Relaxed surfaces of CdMgS2 (R3m)

Miller indices refer to the conventional cell with roughly a = 4.1 Å, c = 19.9 Å. A slab's termination, or an adsorbate's site, needn't be the most stable one. Unless it was free, the lattice is the bulk crystal's, which may come from another functional.

A (11-20) slab (7 Cd, 7 Mg and 14 S atoms), relaxed in r2SCAN:
28
Lattice="7.0608 0 0 -2.3595 6.6643 0 0 0 26.625" pbc="T T F"
S 0.061 2.561 6.966
S 2.294 5.814 7.188
Cd 6.824 0.208 7.568
Mg 2.149 3.489 7.616
Cd -1.1 3.29 9.083
S -1.053 5.82 9.225
Mg 1.248 6.642 9.21
S 3.553 2.446 9.281
S 0.118 2.505 11.22
Mg 2.437 3.312 11.311
S 2.348 5.781 11.275
Cd -2.31 6.629 11.285
S 3.554 2.44 13.312
Cd -1.097 3.281 13.312
S -1.046 5.819 13.312
Mg 1.26 6.638 13.312
Mg 2.437 3.312 15.314
Cd -2.31 6.629 15.34
S 0.118 2.505 15.405
S 2.348 5.781 15.35
S 3.553 2.446 17.344
S -1.053 5.82 17.4
Mg 1.248 6.642 17.415
Cd -1.1 3.29 17.542
Mg 2.149 3.489 19.009
Cd 6.824 0.208 19.057
S 2.294 5.814 19.437
S 0.061 2.561 19.659

A (01-18) slab (7 Cd, 7 Mg and 14 S atoms), relaxed in r2SCAN with the first 12 atoms held:
28
Lattice="4.0817 0 0 0 11.5393 0 0 0 26.7245" pbc="T T F"
Mg 2.041 2.884 11.338
S 0 4.277 11.268
Cd 2.041 8.631 11.307
S 0 10.125 11.379
S 2.041 1.389 13.307
Cd 0 5.744 13.346
S 2.041 7.237 13.418
Mg 0 11.536 13.377
S 0 10.041 15.346
Cd 2.041 2.856 15.385
Mg 2.041 8.648 15.416
S 0 4.35 15.457
S 0 4.551 7.126
S 0 9.992 7.165
Mg 2.041 8.889 7.642
Cd 2.041 3.307 7.66
Mg 0 5.744 9.248
Cd 0 11.482 9.185
S 2.041 1.463 9.328
S 2.041 7.112 9.277
S 2.041 7.145 17.357
S 2.041 1.414 17.491
Mg 0 5.763 17.489
Cd 0 11.437 17.528
Mg 2.041 3.245 19.058
Cd 2.041 8.926 19.103
S 0 4.375 19.463
S 0 10.141 19.706
